Relaxed surfaces of LaNa3O6 (P213)

Miller indices refer to the conventional cell with roughly a = 7.9 Å. A slab's termination, or an adsorbate's site, needn't be the most stable one. Unless it was free, the lattice is the bulk crystal's, which may come from another functional.

A (100) slab (8 La, 24 Na and 48 O atoms), relaxed in r2SCAN with the first 33 atoms held:
80
Lattice="7.9335 0 0 0 7.9335 0 0 0 30.3559" pbc="T T F"
O 4.248 3.954 12.21
O 3.685 7.921 12.235
O 2.225 0.06 12.528
O 0.06 2.289 12.464
Na 5.614 1.647 12.559
Na 2.419 2.419 12.658
La 7.537 4.363 13.809
O 7.921 1.995 13.924
Na 0.278 7.655 13.928
O 5.645 6.192 14.146
O 1.971 4.248 14.193
O 5.938 7.652 14.219
O 1.678 5.708 14.266
O 3.954 1.971 14.488
Na 4.245 4.245 14.484
La 3.57 7.537 14.602
Na 6.386 1.548 15.753
O 4.027 1.678 15.947
Na 1.647 2.32 15.853
O 6.192 3.906 15.884
O 0.282 0.013 16.201
O 7.652 3.98 16.177
O 3.906 5.645 16.431
Na 6.286 6.286 16.525
O 1.741 7.873 16.494
Na 1.548 5.514 16.625
La 4.363 3.57 17.776
Na 3.688 0.278 17.894
O 3.98 5.938 17.891
O 6.255 1.741 18.112
O 5.962 0.282 18.185
O 2.289 2.225 18.233
O 1.995 3.685 18.16
Na 6.593 1.842 7.611
O 0.948 3.807 7.681
Na 2.164 1.789 7.789
O 7.57 4.042 7.764
O 4.366 2.056 8.056
O 0.393 0.187 8.175
Na 2.411 5.524 8.242
Na 6.914 6.208 8.288
O 4.678 5.623 8.59
O 1.7 7.605 8.695
Na 4.103 0.116 9.313
La 4.615 3.385 9.739
O 2.022 3.677 9.727
O 6.835 2.128 9.837
O 4.043 5.846 9.905
O 2.238 2.396 10.254
O 5.988 1.057 10.408
O 7.335 6.14 10.496
La 0.43 0.406 10.591
Na 7.864 3.942 10.573
Na 2.526 5.714 11.841
O 0.144 6.055 11.789
Na 5.451 6.251 11.768
O 5.712 3.899 12.072
Na 7.65 3.685 18.475
O 0.057 5.974 18.546
La 0.397 0.433 18.58
Na 5.497 6.415 19.608
Na 2.265 5.507 19.683
O 5.697 4.13 19.818
O 7.814 6.385 19.97
O 3.804 0.007 20.085
O 4.273 3.86 20.192
O 2.328 7.763 20.232
O 0.279 2.587 20.489
Na 5.399 1.817 20.576
Na 2.523 2.146 20.634
O 7.377 2.193 21.667
La 7.461 4.632 21.747
O 1.939 5.105 22.004
O 5.886 6.528 21.972
Na 7.802 0.005 22.186
La 3.529 7.348 22.387
O 3.68 1.497 22.563
Na 3.837 3.766 22.662
O 1.22 6.151 22.79
O 5.448 5.514 22.976

A (100) slab (8 La, 24 Na and 48 O atoms), relaxed in r2SCAN with the first 33 atoms held:
80
Lattice="7.9335 0 0 0 7.9335 0 0 0 30.3559" pbc="T T F"
O 4.248 3.954 12.21
O 3.685 7.921 12.235
O 2.225 0.06 12.528
O 0.06 2.289 12.464
Na 5.614 1.647 12.559
Na 2.419 2.419 12.658
La 7.537 4.363 13.809
O 7.921 1.995 13.924
Na 0.278 7.655 13.928
O 5.645 6.192 14.146
O 1.971 4.248 14.193
O 5.938 7.652 14.219
O 1.678 5.708 14.266
O 3.954 1.971 14.488
Na 4.245 4.245 14.484
La 3.57 7.537 14.602
Na 6.386 1.548 15.753
O 4.027 1.678 15.947
Na 1.647 2.32 15.853
O 6.192 3.906 15.884
O 0.282 0.013 16.201
O 7.652 3.98 16.177
O 3.906 5.645 16.431
Na 6.286 6.286 16.525
O 1.741 7.873 16.494
Na 1.548 5.514 16.625
La 4.363 3.57 17.776
Na 3.688 0.278 17.894
O 3.98 5.938 17.891
O 6.255 1.741 18.112
O 5.962 0.282 18.185
O 2.289 2.225 18.233
O 1.995 3.685 18.16
Na 2.057 1.732 7.635
Na 6.502 1.956 7.784
O 7.649 4.166 7.882
O 4.243 1.985 8.003
O 0.196 0.335 8.132
Na 6.479 6.411 8.348
O 1.455 7.595 8.45
O 4.041 5.675 8.589
O 6.509 4.158 8.688
Na 1.645 5.327 8.718
Na 3.823 0.086 9.33
La 4.337 3.377 9.64
O 1.717 2.908 9.675
O 3.623 5.785 9.961
O 6.026 0.075 10.082
O 6.23 1.504 10.239
O 2.493 1.898 10.409
La 0.51 0.388 10.572
Na 7.65 3.67 10.56
O 0.478 5.864 10.814
Na 5.397 6.316 11.698
O 5.685 3.921 11.919
Na 2.463 5.709 11.973
O 7.705 6.353 12.013
Na 7.651 3.683 18.475
O 0.056 5.972 18.546
La 0.398 0.432 18.577
Na 5.497 6.414 19.607
Na 2.265 5.507 19.682
O 5.697 4.129 19.819
O 7.815 6.383 19.969
O 3.805 0.009 20.085
O 4.273 3.86 20.192
O 2.33 7.763 20.232
O 0.279 2.586 20.49
Na 5.402 1.819 20.574
Na 2.524 2.146 20.633
O 7.378 2.194 21.669
La 7.461 4.633 21.746
O 1.939 5.105 22.005
O 5.886 6.528 21.971
Na 7.799 0.006 22.188
La 3.53 7.349 22.386
O 3.684 1.498 22.563
Na 3.838 3.767 22.66
O 1.22 6.153 22.788
O 5.448 5.515 22.975

A (100) slab (8 La, 24 Na and 48 O atoms), relaxed in r2SCAN with the first 38 atoms held:
80
Lattice="7.9335 0 0 0 7.9335 0 0 0 31.4828" pbc="T T F"
O 0.06 2.289 12.017
O 2.225 0.06 12.08
Na 5.614 1.647 12.111
Na 2.419 2.419 12.21
La 7.537 4.363 13.361
O 7.921 1.995 13.476
Na 0.278 7.655 13.48
O 1.971 4.248 13.745
O 5.645 6.192 13.698
O 1.678 5.708 13.818
O 5.938 7.652 13.771
O 3.954 1.971 14.04
Na 4.245 4.245 14.036
La 3.57 7.537 14.155
Na 6.386 1.548 15.306
Na 1.647 2.32 15.405
O 6.192 3.906 15.436
O 4.027 1.678 15.499
O 7.652 3.98 15.729
O 0.282 0.013 15.753
O 3.906 5.645 15.983
O 1.741 7.873 16.047
Na 6.286 6.286 16.078
Na 1.548 5.514 16.177
La 4.363 3.57 17.328
Na 3.688 0.278 17.446
O 3.98 5.938 17.443
O 5.962 0.282 17.738
O 6.255 1.741 17.664
O 1.995 3.685 17.712
O 2.289 2.225 17.785
Na 7.655 3.688 18.003
O 0.013 5.962 18.006
La 0.397 0.397 18.121
Na 5.514 6.386 19.272
O 5.708 4.027 19.403
Na 2.32 5.614 19.372
O 7.873 6.255 19.466
O 4.785 5.048 7.753
Na 2.514 5.427 7.787
O 0.853 7.276 8.047
Na 6.586 6.4 8.103
O 4.54 5.809 9.034
O 1.852 6.979 9.117
O 6.763 2.216 9.188
Na 3.802 0.105 9.389
La 4.57 3.441 9.5
O 2.155 3.654 9.474
O 2.466 2.208 9.747
O 5.846 1.199 9.779
La 0.379 0.461 10.126
Na 0.006 4.004 10.109
O 7.196 6.199 10.235
Na 2.327 5.76 11.291
Na 5.358 6.196 11.421
O 0.032 6.114 11.504
O 5.593 3.861 11.706
O 4.131 4.185 11.73
O 3.662 7.785 11.723
O 3.802 0.218 19.753
O 4.272 3.818 19.759
O 2.341 7.828 19.777
O 7.902 2.148 19.979
Na 2.575 2.23 20.062
Na 5.606 1.794 20.192
O 0.737 2.232 21.248
Na 7.928 0.038 21.374
La 7.554 4.428 21.356
O 2.087 5.166 21.703
O 5.467 6.175 21.736
La 3.364 7.407 21.983
O 5.778 7.621 22.008
Na 4.132 4.071 22.094
O 1.17 6.183 22.294
O 3.394 1.842 22.449
O 6.081 3.013 22.365
Na 1.348 2.433 23.38
O 7.081 3.309 23.436
O 3.148 1.081 23.729
Na 5.42 1.46 23.695

A (310) slab (20 La, 60 Na and 120 O atoms), relaxed in r2SCAN with the first 68 atoms held:
200
Lattice="7.9335 0 0 0 25.0878 0 0 0 28.2159" pbc="T T F"
Na 2.32 17.774 11.801
O 4.027 5.151 11.86
Na 0.278 24.009 11.874
O 1.995 11.213 11.955
La 3.57 23.332 11.976
O 5.938 23.732 11.963
Na 7.655 10.937 12.05
Na 1.647 5.443 12.439
O 7.873 17.888 12.439
Na 5.514 18.113 12.502
O 6.255 3.117 12.605
O 1.678 15.546 12.643
O 4.248 9.415 12.838
O 5.708 9.717 12.814
O 1.741 21.643 12.893
O 0.282 21.944 12.87
O 2.289 3.155 13.102
O 5.645 15.814 13.064
Na 1.548 13.247 13.205
Na 5.614 0.829 13.268
O 3.906 13.472 13.268
O 1.971 7.628 13.744
La 7.537 8.028 13.732
Na 3.688 20.422 13.657
O 0.06 1.121 13.847
Na 4.245 7.35 13.833
O 5.962 20.147 13.752
Na 6.286 13.586 13.906
Na 2.419 0.979 14.032
O 6.192 5.915 13.954
O 3.98 12.18 14.007
La 0.397 19.819 13.982
O 7.921 24.732 14.03
O 7.652 5.66 14.116
O 3.685 18.173 14.1
La 4.363 4.014 14.234
O 0.013 11.653 14.209
Na 6.386 22.855 14.184
O 3.954 24.19 14.186
Na 2.32 10.248 14.31
O 2.225 17.918 14.262
Na 0.278 16.483 14.383
O 4.027 22.712 14.369
O 1.995 3.686 14.464
La 3.57 15.805 14.484
O 5.938 16.206 14.472
Na 7.655 3.411 14.559
O 7.873 10.361 14.948
Na 1.647 23.004 14.948
Na 5.514 10.586 15.011
O 6.255 20.678 15.114
O 1.678 8.02 15.152
O 4.248 1.889 15.346
O 5.708 2.19 15.323
O 1.741 14.117 15.402
O 0.282 14.418 15.378
O 5.645 8.287 15.573
O 2.289 20.717 15.611
Na 1.548 5.721 15.714
O 3.906 5.946 15.777
Na 5.614 18.391 15.777
La 7.537 0.502 16.24
Na 3.688 12.896 16.166
O 1.971 0.101 16.253
O 5.962 12.621 16.261
Na 4.245 24.912 16.342
Na 6.286 6.059 16.415
O 0.06 18.683 16.356
O 5.705 24.065 7.83
O 1.248 10.781 7.975
Na 6.128 15.515 7.983
O 2.896 18.201 8.122
Na 4.03 22.667 8.06
Na 1.844 2.848 8.236
O 5.872 20.974 8.228
O 1.766 7.228 8.358
Na 3.383 10.13 8.503
O 1.842 23.123 8.617
O 3.887 3.605 8.703
O 0.449 15.603 8.689
La 7.257 23.02 8.668
O 3.914 2.153 8.833
O 4.322 14.316 8.897
O 5.774 6.976 8.974
La 0.26 9.359 8.992
O 7.77 14.319 9.021
Na 2.653 16.069 8.956
Na 6.125 3.257 9.06
Na 6.1 12.82 9.06
O 0.24 1.603 9.189
Na 1.602 12.694 9.173
Na 0.138 18.597 9.156
O 5.926 5.543 9.269
O 6.794 20.539 9.323
La 3.614 5.895 9.433
Na 0.105 6.105 9.4
O 2.454 8.088 9.359
O 6.215 17.244 9.389
La 4.643 19.143 9.369
Na 2.079 0.111 9.481
O 5.469 10.083 9.535
O 2.34 18.507 9.471
Na 5.391 0.447 9.581
O 3.877 13.135 9.613
O 7.715 0.383 9.921
O 1.612 4.172 10.122
O 6.515 10.94 10.11
O 1.628 22.907 10.081
O 5.238 16.976 10.48
O 2.26 10.748 10.593
O 5.59 23.393 10.564
Na 1.774 20.667 10.739
O 0.331 4.435 10.834
Na 5.674 8.287 10.938
Na 3.694 2.914 11.026
La 7.554 15.635 11.049
O 4.094 20.962 10.988
Na 4.261 14.856 11.212
O 2.06 15.598 11.217
O 5.933 2.399 11.335
O 3.491 0.603 11.405
O 7.869 7.277 11.431
O 6.173 13.536 11.35
La 0.386 2.197 11.525
O 0.137 8.749 11.468
Na 6.361 21.233 11.542
Na 2.425 8.583 11.623
La 4.382 11.522 11.618
O 3.939 19.609 11.599
Na 6.348 5.303 11.703
O 4.054 6.636 11.656
O 0.209 19.126 11.651
O 2.12 0.261 11.863
O 7.501 13.351 11.881
O 3.534 10.482 16.335
O 6.087 23.573 16.353
Na 2.381 18.531 16.513
O 7.906 4.224 16.617
O 4.176 4.708 16.565
La 0.415 12.311 16.598
Na 6.391 15.251 16.593
O 0.088 17.197 16.56
Na 2.394 2.601 16.674
O 4.104 15.085 16.748
La 4.353 21.636 16.691
O 3.902 16.557 16.785
O 7.458 23.23 16.811
O 2.206 10.298 16.865
O 1.966 21.434 16.881
O 6.027 8.235 16.999
Na 0.294 8.978 17.004
O 0.127 2.871 17.228
La 3.587 8.199 17.167
Na 7.661 20.92 17.19
Na 1.708 15.546 17.278
O 4.298 19.399 17.382
Na 5.741 3.167 17.477
O 6.227 13.086 17.623
O 1.624 0.44 17.652
O 1.271 6.857 17.736
O 5.594 0.927 18.135
O 2.548 12.893 18.105
O 5.578 19.661 18.094
O 3.749 23.45 18.295
O 7.844 10.698 18.603
Na 1.425 23.386 18.635
O 6.307 5.327 18.745
O 1.502 13.75 18.681
Na 6.046 23.722 18.735
La 0.676 4.691 18.847
O 2.248 6.59 18.827
Na 4.072 17.729 18.816
La 7.581 17.938 18.783
O 2.828 3.295 18.892
O 6.42 15.745 18.857
O 1.959 18.291 18.947
Na 5.568 11.14 19.043
O 4.207 22.231 19.027
Na 4.105 5.237 19.06
O 3.804 9.514 19.195
Na 2.133 11.013 19.156
La 4.227 14.475 19.224
O 1.807 16.858 19.242
Na 2.158 20.576 19.155
Na 6.62 7.764 19.26
O 0.355 9.517 19.319
O 7.881 21.68 19.383
La 3.291 0.813 19.548
O 4.415 8.231 19.527
O 7.854 20.228 19.513
O 5.809 0.711 19.599
Na 7.35 13.703 19.713
O 5.733 16.605 19.858
O 1.905 2.859 19.988
Na 5.811 20.985 19.98
O 6.862 5.633 20.094
Na 0.063 1.167 20.156
Na 2.161 8.318 20.233
O 5.215 13.052 20.241
O 1.739 24.856 20.386

A (111) slab (12 La, 36 Na and 72 O atoms), relaxed in r2SCAN with the first 50 atoms held:
120
Lattice="11.2196 0 0 5.6098 9.7165 0 0 0 30.0239" pbc="T T F"
O 10.031 3.873 12.28
O 14.069 6.75 12.28
O 9.559 8.809 12.28
Na 3.199 1.392 12.4
Na 8.415 2.074 12.4
Na 5.216 6.25 12.4
O 5.565 1.445 12.912
O 7.185 4.097 12.912
O 4.079 4.174 12.912
Na 11.22 6.478 13.043
O 6.805 0.909 13.543
Na 11.836 2.883 13.455
O 2.995 3.369 13.543
O 7.03 5.438 13.543
Na 7.798 7.741 13.455
Na 14.025 8.809 13.455
O 1.593 0.7 13.883
O 9.817 1.03 13.883
O 5.42 7.987 13.883
Na 5.61 3.239 14.461
La 8.976 4.534 14.622
La 14.025 5.506 14.622
La 10.659 9.393 14.622
O 11.606 4.835 14.78
O 9.603 6.964 14.78
O 12.449 7.634 14.78
O 10.076 2.132 14.853
O 15.555 7.66 14.853
O 8.028 9.641 14.853
La 0 0 15.538
Na 7.939 1.345 15.802
Na 2.805 2.168 15.802
O 12.431 4.179 15.834
Na 6.085 6.203 15.802
O 8.623 6.578 15.834
O 12.604 8.676 15.834
O 5.402 1.5 16.145
O 7.22 3.928 16.145
O 4.208 4.289 16.145
Na 11.22 6.478 16.579
O 4.421 0.635 16.86
O 8.459 3.511 16.86
O 3.949 5.57 16.86
Na 10.826 3.012 16.981
Na 14.418 7.87 16.981
Na 8.415 8.552 16.981
O 1.576 0.858 17.492
O 9.689 0.935 17.492
O 5.565 7.923 17.492
Na 5.61 3.239 17.624
Na 8.806 4.798 7.883
Na 13.881 5.227 7.883
Na 10.972 9.408 7.883
O 10.824 4.3 8.273
O 13.303 7.224 8.273
O 9.532 7.909 8.273
O 12.202 4.031 8.717
O 8.61 6.85 8.717
O 12.847 8.552 8.717
Na 7.755 1.006 9.15
Na 2.604 2.498 9.15
Na 6.471 6.213 9.15
Na 11.22 6.478 9.353
O 5.63 1.221 9.611
O 3.852 4.23 9.611
O 7.347 4.266 9.611
O 4.206 1.204 10.01
O 8.073 3.041 10.01
O 4.55 5.471 10.01
La 10.682 2.85 10.151
La 14.63 7.826 10.151
La 8.347 8.757 10.151
O 9.605 0.523 10.393
O 1.26 1.137 10.393
O 5.965 8.057 10.393
La 5.61 3.239 10.959
O 8.42 0.156 11.226
O 1.535 2.347 11.226
O 6.874 7.214 11.226
Na 13.493 4.646 11.363
Na 8.497 5.425 11.363
Na 11.669 9.362 11.363
O 10.97 4.761 11.518
O 12.832 7.12 11.518
O 9.858 7.553 11.518
Na 0 0 12.163
Na 13.416 4.481 18.016
Na 8.393 5.574 18.016
Na 11.851 9.378 18.016
O 8.536 0.219 18.102
O 1.531 2.214 18.102
O 6.762 7.283 18.102
O 11.059 4.829 18.29
O 12.728 7.163 18.29
O 9.872 7.441 18.29
Na 0 0 18.969
O 6.031 1.552 19.253
O 3.938 3.718 19.253
O 6.86 4.447 19.253
La 3.448 1.234 19.357
La 8.427 2.369 19.357
La 4.954 6.113 19.357
O 10.313 4.309 19.472
O 13.551 6.776 19.472
O 9.795 8.347 19.472
La 11.22 6.478 19.888
Na 11.82 2.66 20.41
Na 7.614 7.867 20.41
Na 14.226 8.906 20.41
O 6.72 1.176 20.524
O 3.268 3.308 20.524
O 6.841 5.232 20.524
O 1.575 0.536 20.595
O 9.968 1.096 20.595
O 5.287 8.084 20.595
Na 5.61 3.239 20.967
O 2.754 0.156 21.392
O 9.707 2.307 21.392
O 4.368 7.253 21.392
Na 0 0 22.104

A (210) slab (12 La, 36 Na and 72 O atoms), relaxed in r2SCAN with the first 46 atoms held:
120
Lattice="7.9335 0 0 0 17.7398 0 0 0 26.0103" pbc="T T F"
O 5.938 17.602 10.985
O 3.98 13.551 11.094
La 3.57 17.208 11.054
La 7.537 9.402 11.409
O 0.013 13.058 11.368
O 2.289 4.489 11.475
O 1.971 9.007 11.477
Na 4.245 8.745 11.605
Na 2.32 11.681 11.667
O 6.192 7.342 11.928
Na 5.614 2.21 11.968
O 7.652 7.112 12.124
O 0.282 15.961 12.135
O 1.741 15.666 12.201
O 7.873 11.884 12.283
Na 5.514 12.116 12.313
O 0.06 2.581 12.499
La 4.363 5.499 12.473
Na 2.419 2.466 12.703
O 1.995 5.207 12.747
O 1.678 9.595 12.816
O 7.921 1.144 12.89
Na 7.655 4.949 12.881
O 3.954 0.63 13.12
Na 3.688 14.565 13.13
O 5.645 9.919 13.195
O 5.962 14.306 13.263
Na 6.386 17.048 13.307
La 0.397 14.014 13.537
O 4.027 16.933 13.511
Na 1.548 7.398 13.697
O 3.906 7.63 13.727
O 5.708 3.848 13.81
O 4.248 3.553 13.875
O 3.685 12.401 13.886
Na 1.647 17.304 14.042
O 2.225 12.172 14.083
Na 6.286 7.833 14.343
Na 0.278 10.768 14.406
O 5.938 10.506 14.533
O 6.255 15.025 14.536
O 3.98 6.455 14.642
La 3.57 10.112 14.602
O 0.013 5.962 14.916
O 1.971 1.911 15.025
La 7.537 2.306 14.956
O 7.1 1.001 7.49
O 5.856 14.691 7.694
O 1.912 16.769 7.81
O 2.745 11.669 7.947
Na 1.981 1.383 8.065
La 7.483 16.518 8.082
Na 3.928 15.865 8.187
O 2.06 3.697 8.343
Na 5.947 8.994 8.468
O 1.369 5.002 8.6
O 7.75 1.142 8.827
O 6.755 14.173 8.773
Na 5.499 1.803 8.899
Na 3.709 5.086 8.87
O 0.217 9.625 9.043
La 4.526 12.675 9.003
Na 2.539 9.641 9.146
Na 7.922 11.967 9.123
O 2.208 12.287 9.196
O 1.666 16.404 9.246
O 4.276 7.675 9.296
O 6.086 4.096 9.424
O 7.84 8.2 9.375
O 5.605 17.062 9.629
Na 6.263 6.425 9.848
O 3.486 1.488 9.858
O 5.83 10.798 9.882
La 0.479 3.423 9.982
Na 1.711 14.315 10.267
O 4.048 14.792 10.277
O 3.962 6.714 10.405
Na 1.653 6.794 10.399
O 4.45 10.809 10.479
O 2.192 1.475 10.582
Na 0.298 0.132 10.898
O 6.162 4.227 10.924
Na 6.3 14.931 10.989
Na 2.333 4.583 15.021
Na 4.265 1.642 15.112
O 2.195 15.286 15.087
O 6.158 0.299 15.429
O 0.484 8.705 15.531
Na 5.62 12.72 15.612
O 7.929 12.8 15.605
O 0.081 4.722 15.733
Na 5.678 5.199 15.743
La 4.446 16.09 16.029
O 1.863 8.716 16.128
O 7.452 0.286 16.152
Na 2.296 13.088 16.163
O 1.639 2.452 16.382
O 3.873 11.314 16.635
O 2.12 15.418 16.586
O 0.309 11.839 16.714
O 5.633 3.11 16.764
O 6.175 7.226 16.814
Na 3.955 7.547 16.888
Na 6.506 9.873 16.865
La 0.559 6.839 17.008
O 4.183 9.889 16.967
Na 7.676 14.428 17.14
Na 1.532 17.711 17.112
O 3.783 0.632 17.183
O 2.788 5.341 17.238
O 5.336 14.511 17.411
Na 1.98 10.52 17.542
O 6.026 15.816 17.668
Na 7.895 3.649 17.824
Na 5.948 0.391 17.945
La 3.516 2.995 17.928
O 6.711 7.845 18.064
O 5.879 2.745 18.2
O 1.89 4.823 18.316
O 3.133 0.773 18.52
